Relaxed point defects in InAlAs2 (I-42d)

Each is one defect in a periodic cell, named by the atoms that it adds and removes. Nearby atoms may have rearranged, and its site needn't be the most stable one. Unless it was free, the lattice is the bulk crystal's, which may come from another functional.

One Al vacancy (Al15As32In16, net moment 1 μB), relaxed in r2SCAN:
63
Lattice="-11.7809 0 0 0 -11.7809 0 17.6714 17.6714 11.7317" pbc="T T T"
Al -8.818 -2.978 0.004
In -5.885 -0.035 0.026
As -1.691 -7.333 1.435
As 1.622 1.471 1.432
As -7.518 -7.358 1.455
As -4.278 -4.421 1.467
As 1.607 -4.408 1.48
As -7.475 -1.525 1.526
As -1.645 -1.484 1.467
As -4.248 1.449 1.498
In 0.027 3.008 2.848
Al 2.964 -5.867 2.922
Al 2.98 0.042 2.895
In -5.878 2.964 2.921
Al -2.934 -5.831 2.976
In -0.051 -2.967 2.965
Al -2.941 -0.057 3
In -5.761 -2.912 3.061
As 4.428 -4.545 4.409
As 1.469 -1.26 4.37
As 4.466 1.302 4.384
As -1.412 1.382 4.366
As -4.41 4.584 4.403
As 1.487 4.584 4.37
As -1.532 -4.477 4.515
As -4.2 -1.403 4.63
In 2.998 2.967 5.804
Al -0.015 5.893 5.813
In 2.942 -2.918 5.879
As -0.109 -0.066 5.916
Al 5.954 -0.016 5.858
In 8.822 2.954 5.901
Al 5.923 5.934 5.885
In 9.303 9.025 6.515
As 1.323 1.485 7.256
As 7.207 1.47 7.346
As 4.58 4.439 7.333
As 10.45 4.444 7.33
As 1.294 7.362 7.29
As 7.25 7.413 7.341
As 4.59 10.31 7.331
Al 11.533 8.724 8.634
In 8.922 11.597 8.593
Al 5.87 2.928 8.801
Al 11.716 2.926 8.779
In 2.918 5.896 8.79
In 8.759 5.855 8.819
Al 5.886 8.81 8.817
In 2.893 11.712 8.774
As 13.076 10.1 10.134
As 13.232 4.234 10.233
As 7.356 10.166 10.249
As 10.253 13.343 10.197
As 4.361 13.382 10.23
As 7.332 4.223 10.303
As 4.374 7.522 10.269
As 10.263 7.455 10.295
In 17.637 5.886 11.727
Al 14.635 8.841 11.683
Al 8.816 8.851 11.713
In 5.878 11.79 11.708
In 11.761 11.793 11.698
Al 14.705 14.714 11.724
